Relaxed structures from a DFT study of gaseous ZnEtF; name: ethylfluorozinc

They can include metastable forms and fragments. An ion may have rearranged or come apart. Learned potentials proposed many of the starting structures.

The cation of ZnEtF (2 C, 1 F, 5 H and 1 Zn atoms, charge +1, doublet), relaxed in ωB97X-D3(BJ):
9
pbc="F F F"
Zn -1.476 0.675 -0.713
C 0.538 -0.693 0.618
C 0.583 0.462 -0.3
H 0.044 -0.499 1.573
H 1.608 -0.872 0.881
H 0.203 -1.628 0.161
H 0.919 0.311 -1.33
H 0.753 1.462 0.11
F -3.172 0.783 -0.999

The anion of ZnEtF (2 C, 1 F, 5 H and 1 Zn atoms, charge -1, doublet), relaxed in ωB97X-D3(BJ):
9
pbc="F F F"
Zn 0.862 -0.62 1.743
C -0.616 0.384 -0.653
C 0.8 0.003 -0.204
H -1.318 -0.437 -0.478
H -0.996 1.238 -0.081
H -0.682 0.656 -1.719
H 1.493 0.841 -0.349
H 1.185 -0.823 -0.819
F -0.728 -1.242 2.56
